Relaxed structures: Fm-3m TiN(100) on Cmcm TlI(001)

10 cells of TiN(100) on 3 of TlI(001), with [021] along [310]; the film is strained by +2.9% and −4.0% in the plane and +0.4% along its normal. The learned potential PET-MAD placed the film on the substrate, for up to three pairs of terminations. DFT then relaxed up to 6 Å on each side of the interface, with the rest of the substrate held and the rest of the film rigid, and the same atoms of each slab alone.

The interface (21 I, 60 N, 60 Ti and 21 Tl atoms), relaxed in r2SCAN+rVV10:
162
Lattice="6.8889 6.4261 0 -6.8889 6.4261 0 0 0 43.2" pbc="T T F"
Tl -2.304 4.949 6.943
Tl 2.289 4.949 6.943
I -4.596 7.952 6.872
I -0.004 7.952 6.872
I 4.589 7.952 6.872
Tl -0.007 11.375 6.943
Tl -0.001 1.307 9.458
I -4.596 4.619 9.488
I -0.003 4.618 9.488
I 4.589 4.618 9.488
Tl -2.298 7.733 9.458
Tl 2.295 7.733 9.458
Tl -2.296 5.073 12.163
Tl 2.296 5.073 12.163
I -4.593 8.178 12.163
I 0 8.178 12.163
I 4.593 8.178 12.163
Tl 0 11.499 12.163
Tl 0 1.353 14.771
I -4.593 4.674 14.771
I 0 4.674 14.771
I 4.593 4.674 14.771
Tl -2.296 7.779 14.771
Tl 2.296 7.779 14.771
Tl -2.296 5.073 17.379
Tl 2.296 5.073 17.379
I -4.593 8.178 17.379
I 0 8.178 17.379
I 4.593 8.178 17.379
Tl 0 11.499 17.379
Tl -0.012 1.298 19.989
I -4.586 4.64 20.02
I 4.573 4.632 20.042
Tl -2.265 7.743 19.989
Tl 2.268 7.732 19.999
I 0.016 4.635 20.058
I 4.542 8.072 22.447
Tl 2.302 5.008 22.63
Tl -2.315 5.085 22.575
I -4.496 7.946 22.618
I -0.033 8.19 22.614
Tl 0.014 11.534 22.618
N -0.809 4.213 25.602
N -3.565 5.497 25.597
N 3.331 5.504 25.598
N -6.333 6.788 25.62
N -2.186 8.072 25.639
N 1.959 9.357 25.625
N -0.813 10.647 25.594
N 1.938 2.946 25.658
N 0.575 6.773 25.658
Ti -4.26 7.446 25.713
N 4.704 8.072 25.701
Ti -0.111 8.701 25.709
Ti -0.125 2.286 25.779
Ti -2.877 3.561 25.786
Ti 1.243 4.858 25.79
Ti -1.5 6.148 25.782
Ti 5.382 6.154 25.787
Ti 2.639 7.434 25.779
Ti -2.86 9.996 25.779
Ti 1.272 11.284 25.777
N -0.124 8.717 27.75
N -0.122 2.291 27.767
Ti 1.952 2.915 27.802
N -2.881 3.583 27.767
Ti -0.809 4.213 27.81
N 1.255 4.859 27.767
Ti -3.57 5.517 27.794
Ti 3.318 5.502 27.804
N -1.497 6.141 27.762
N 5.397 6.135 27.766
Ti -6.311 6.795 27.799
Ti 0.569 6.807 27.804
N -4.249 7.427 27.751
N 2.636 7.426 27.768
Ti -2.188 8.071 27.794
Ti 4.701 8.072 27.822
Ti 1.939 9.348 27.802
N -2.875 10.003 27.76
Ti -0.8 10.628 27.791
N 1.259 11.285 27.757
Ti -0.117 2.286 29.865
N 1.946 2.934 29.922
Ti -2.872 3.567 29.864
N -0.809 4.217 29.921
Ti 1.258 4.859 29.869
N -3.565 5.501 29.916
N 3.326 5.5 29.92
Ti -1.504 6.147 29.861
Ti 5.388 6.151 29.863
N -6.318 6.786 29.92
N 0.569 6.784 29.922
Ti -4.256 7.435 29.861
Ti 2.634 7.431 29.867
N -2.186 8.073 29.919
N 4.703 8.072 29.932
Ti -0.118 8.71 29.862
N 1.945 9.358 29.92
Ti -2.869 9.997 29.859
N -0.807 10.644 29.914
Ti 1.259 11.286 29.859
N -0.118 2.288 31.994
Ti 1.946 2.932 32.024
N -2.873 3.573 31.994
Ti -0.81 4.217 32.024
N 1.26 4.858 31.994
Ti -3.565 5.502 32.024
Ti 3.324 5.502 32.024
N -1.496 6.144 31.994
N 5.393 6.144 31.994
Ti -6.321 6.787 32.024
Ti 0.568 6.787 32.024
N -4.251 7.429 31.994
N 2.638 7.429 31.994
Ti -2.187 8.073 32.024
Ti 4.702 8.073 32.024
N -0.118 8.714 31.994
Ti 1.946 9.358 32.024
N -2.873 9.999 31.994
Ti -0.809 10.643 32.024
N 1.26 11.285 31.994
Ti -0.118 2.289 34.108
N 1.95 2.93 34.13
Ti -2.874 3.574 34.108
N -0.805 4.216 34.13
Ti 1.259 4.859 34.108
N -3.561 5.501 34.13
N 3.328 5.501 34.13
Ti -1.496 6.144 34.108
Ti 5.393 6.144 34.108
N -6.316 6.786 34.13
N 0.572 6.786 34.13
Ti -4.252 7.429 34.108
Ti 2.637 7.429 34.108
N -2.183 8.071 34.13
N 4.706 8.071 34.13
Ti -0.118 8.715 34.108
N 1.95 9.356 34.13
Ti -2.874 10 34.108
N -0.805 10.642 34.13
Ti 1.259 11.285 34.108
Ti 1.95 2.931 36.115
Ti -0.806 4.216 36.115
Ti -3.561 5.501 36.115
Ti 3.328 5.501 36.115
Ti -6.317 6.787 36.115
Ti 0.572 6.787 36.115
Ti -2.183 8.072 36.115
Ti 4.705 8.072 36.115
Ti 1.95 9.357 36.115
Ti -0.806 10.642 36.115
N -0.115 2.289 36.305
N -2.87 3.575 36.305
N 1.263 4.86 36.305
N -1.492 6.145 36.305
N 5.396 6.145 36.305
N -4.248 7.43 36.305
N 2.641 7.43 36.305
N -0.115 8.716 36.305
N -2.87 10.001 36.305
N 1.263 11.286 36.305

The strained slab of Fm-3m TiN(100) alone (60 N and 60 Ti atoms), relaxed in r2SCAN+rVV10:
120
Lattice="6.8889 6.4261 0 -6.8889 6.4261 0 0 0 24" pbc="T T F"
N 1.947 2.933 6.659
N -0.809 4.218 6.659
N -3.565 5.503 6.659
N 3.324 5.503 6.659
N -6.32 6.789 6.659
N 0.569 6.789 6.659
N -2.187 8.074 6.659
N 4.702 8.074 6.659
N 1.947 9.359 6.659
N -0.809 10.644 6.659
Ti -0.12 2.29 6.838
Ti -2.876 3.576 6.838
Ti 1.258 4.861 6.838
Ti -1.498 6.146 6.838
Ti 5.391 6.146 6.838
Ti -4.254 7.431 6.838
Ti 2.635 7.431 6.838
Ti -0.12 8.716 6.838
Ti -2.876 10.002 6.838
Ti 1.258 11.287 6.838
N -0.12 2.29 8.819
N -2.875 3.576 8.819
N 1.258 4.861 8.819
N -1.497 6.146 8.819
N 5.391 6.146 8.819
N -4.253 7.431 8.819
N 2.636 7.431 8.819
N -0.12 8.716 8.819
N -2.875 10.002 8.819
N 1.258 11.287 8.819
Ti 1.947 2.933 8.861
Ti -0.809 4.218 8.861
Ti -3.564 5.503 8.861
Ti 3.325 5.504 8.861
Ti -6.32 6.789 8.861
Ti 0.569 6.789 8.861
Ti -2.187 8.074 8.861
Ti 4.702 8.074 8.861
Ti 1.947 9.359 8.861
Ti -0.809 10.644 8.861
Ti -0.12 2.29 10.912
Ti -2.875 3.576 10.912
Ti 1.258 4.86 10.912
Ti -1.498 6.146 10.912
Ti 5.392 6.146 10.912
Ti -4.253 7.431 10.912
Ti 2.636 7.431 10.912
Ti -0.12 8.716 10.912
Ti -2.875 10.002 10.912
Ti 1.258 11.287 10.912
N 1.947 2.933 10.976
N -0.808 4.218 10.976
N -3.564 5.503 10.976
N 3.325 5.504 10.976
N -6.319 6.789 10.976
N 0.569 6.788 10.976
N -2.186 8.074 10.976
N 4.702 8.074 10.976
N 1.947 9.359 10.976
N -0.808 10.644 10.976
N -0.118 2.29 13.047
N -2.874 3.575 13.047
N 1.26 4.86 13.047
N -1.496 6.146 13.047
N 5.393 6.146 13.047
N -4.251 7.431 13.047
N 2.638 7.431 13.047
N -0.118 8.716 13.047
N -2.874 10.001 13.047
N 1.26 11.287 13.047
Ti 1.946 2.934 13.077
Ti -0.81 4.219 13.077
Ti -3.565 5.504 13.077
Ti 3.324 5.504 13.077
Ti -6.321 6.789 13.077
Ti 0.568 6.789 13.077
Ti -2.187 8.075 13.077
Ti 4.701 8.075 13.077
Ti 1.946 9.36 13.077
Ti -0.81 10.645 13.077
Ti -0.119 2.291 15.161
N 1.95 2.932 15.182
Ti -2.874 3.576 15.161
N -0.806 4.218 15.182
Ti 1.259 4.861 15.161
N -3.561 5.503 15.182
N 3.328 5.503 15.182
Ti -1.496 6.146 15.161
Ti 5.393 6.146 15.161
N -6.317 6.788 15.182
N 0.572 6.788 15.182
Ti -4.252 7.431 15.161
Ti 2.637 7.431 15.161
N -2.183 8.073 15.182
N 4.705 8.073 15.182
Ti -0.119 8.717 15.161
N 1.95 9.358 15.182
Ti -2.874 10.002 15.161
N -0.806 10.644 15.182
Ti 1.259 11.287 15.161
Ti 1.95 2.933 17.168
Ti -0.806 4.218 17.168
Ti -3.561 5.503 17.168
Ti 3.327 5.503 17.168
Ti -6.317 6.789 17.168
Ti 0.572 6.789 17.168
Ti -2.184 8.074 17.168
Ti 4.705 8.074 17.168
Ti 1.95 9.359 17.168
Ti -0.806 10.644 17.168
N -0.115 2.291 17.358
N -2.87 3.577 17.358
N 1.263 4.862 17.358
N -1.493 6.147 17.358
N 5.396 6.147 17.358
N -4.248 7.432 17.358
N 2.641 7.432 17.358
N -0.115 8.718 17.358
N -2.87 10.003 17.358
N 1.263 11.288 17.358
